Relaxed crystal structures

Mn8Al3B6 (Cmmm), relaxed in r2SCAN:
{"group": "Cmmm", "cell": {"a": 2.922, "b": 39.37, "c": 2.983}, "sites": [["Al", "2a", 0, 0, 0], ["Al", "4i", 0, 0.0827, 0], ["Mn", "4j", 0, 0.4585, 0.5], ["Mn", "4j", 0, 0.3758, 0.5], ["Mn", "4j", 0, 0.1808, 0.5], ["Mn", "4i", 0, 0.278, 0], ["B", "4i", 0, 0.1399, 0], ["B", "4i", 0, 0.3343, 0], ["B", "4j", 0, 0.2366, 0.5]]}

Mn8Al3B6 (Cmmm), no spin, relaxed in r2SCAN:
{"group": "Cmmm", "cell": {"a": 2.878, "b": 38.061, "c": 2.836}, "sites": [["Al", "2a", 0, 0, 0], ["Al", "4i", 0, 0.075, 0], ["Mn", "4j", 0, 0.4622, 0.5], ["Mn", "4j", 0, 0.3806, 0.5], ["Mn", "4j", 0, 0.1768, 0.5], ["Mn", "4i", 0, 0.2783, 0], ["B", "4i", 0, 0.1352, 0], ["B", "4i", 0, 0.3377, 0], ["B", "4j", 0, 0.2359, 0.5]]}

Cr8Al3B6 (Cmmm), relaxed in r2SCAN:
{"group": "Cmmm", "cell": {"a": 2.93, "b": 39.582, "c": 2.936}, "sites": [["Al", "2a", 0, 0, 0], ["Al", "4i", 0, 0.0826, 0], ["Cr", "4j", 0, 0.4588, 0.5], ["Cr", "4j", 0, 0.3768, 0.5], ["Cr", "4j", 0, 0.1803, 0.5], ["Cr", "4i", 0, 0.2785, 0], ["B", "4i", 0, 0.1396, 0], ["B", "4i", 0, 0.3356, 0], ["B", "4j", 0, 0.2373, 0.5]]}

Fe8Al3B6 (Cmmm), relaxed in r2SCAN:
{"group": "Cmmm", "cell": {"a": 2.903, "b": 38.986, "c": 2.843}, "sites": [["Al", "2a", 0, 0, 0], ["Al", "4i", 0, 0.0804, 0], ["Fe", "4j", 0, 0.4592, 0.5], ["Fe", "4j", 0, 0.3767, 0.5], ["Fe", "4j", 0, 0.1806, 0.5], ["Fe", "4i", 0, 0.2788, 0], ["B", "4i", 0, 0.1387, 0], ["B", "4i", 0, 0.3358, 0], ["B", "4j", 0, 0.237, 0.5]]}

Mn8Be3B6 (Cmmm), relaxed in r2SCAN:
{"group": "Cmmm", "cell": {"a": 2.914, "b": 35.836, "c": 2.927}, "sites": [["Be", "2a", 0, 0, 0], ["Be", "4i", 0, 0.0733, 0], ["Mn", "4j", 0, 0.4638, 0.5], ["Mn", "4j", 0, 0.3898, 0.5], ["Mn", "4j", 0, 0.1738, 0.5], ["Mn", "4i", 0, 0.281, 0], ["B", "4i", 0, 0.1292, 0], ["B", "4i", 0, 0.3424, 0], ["B", "4j", 0, 0.2354, 0.5]]}

Co8Al3B6 (Cmmm), relaxed in r2SCAN:
{"group": "Cmmm", "cell": {"a": 2.976, "b": 36.267, "c": 2.816}, "sites": [["Al", "2a", 0, 0, 0], ["Al", "4i", 0, 0.0762, 0], ["Co", "4j", 0, 0.4608, 0.5], ["Co", "4j", 0, 0.3788, 0.5], ["Co", "4j", 0, 0.1783, 0.5], ["Co", "4i", 0, 0.2776, 0], ["B", "4i", 0, 0.1378, 0], ["B", "4i", 0, 0.3346, 0], ["B", "4j", 0, 0.2355, 0.5]]}

Co8Be3B6 (Cmmm), no spin, relaxed in r2SCAN:
{"group": "Cmmm", "cell": {"a": 2.923, "b": 34.11, "c": 2.727}, "sites": [["Be", "2a", 0, 0, 0], ["Be", "4i", 0, 0.0677, 0], ["Co", "4j", 0, 0.4645, 0.5], ["Co", "4j", 0, 0.3898, 0.5], ["Co", "4j", 0, 0.1723, 0.5], ["Co", "4i", 0, 0.28, 0], ["B", "4i", 0, 0.1276, 0], ["B", "4i", 0, 0.3419, 0], ["B", "4j", 0, 0.2342, 0.5]]}

Cr8Al3B6 (Cmmm), relaxed in r2SCAN:
{"group": "Cmmm", "cell": {"a": 2.911, "b": 38.926, "c": 2.937}, "sites": [["Al", "2a", 0, 0, 0], ["Al", "4j", 0, 0.1799, 0.5], ["Cr", "4j", 0, 0.4608, 0.5], ["Cr", "4i", 0, 0.0783, 0], ["Cr", "4i", 0, 0.3627, 0], ["Cr", "4i", 0, 0.2788, 0], ["B", "4j", 0, 0.4028, 0.5], ["B", "4j", 0, 0.1222, 0.5], ["B", "4j", 0, 0.2375, 0.5]]}

V8Al3B6 (Cmmm), relaxed in r2SCAN:
{"group": "Cmmm", "cell": {"a": 2.961, "b": 40.641, "c": 3.029}, "sites": [["Al", "2a", 0, 0, 0], ["Al", "4i", 0, 0.0826, 0], ["V", "4j", 0, 0.4586, 0.5], ["V", "4j", 0, 0.3774, 0.5], ["V", "4j", 0, 0.1805, 0.5], ["V", "4i", 0, 0.279, 0], ["B", "4i", 0, 0.1395, 0], ["B", "4i", 0, 0.3364, 0], ["B", "4j", 0, 0.2376, 0.5]]}
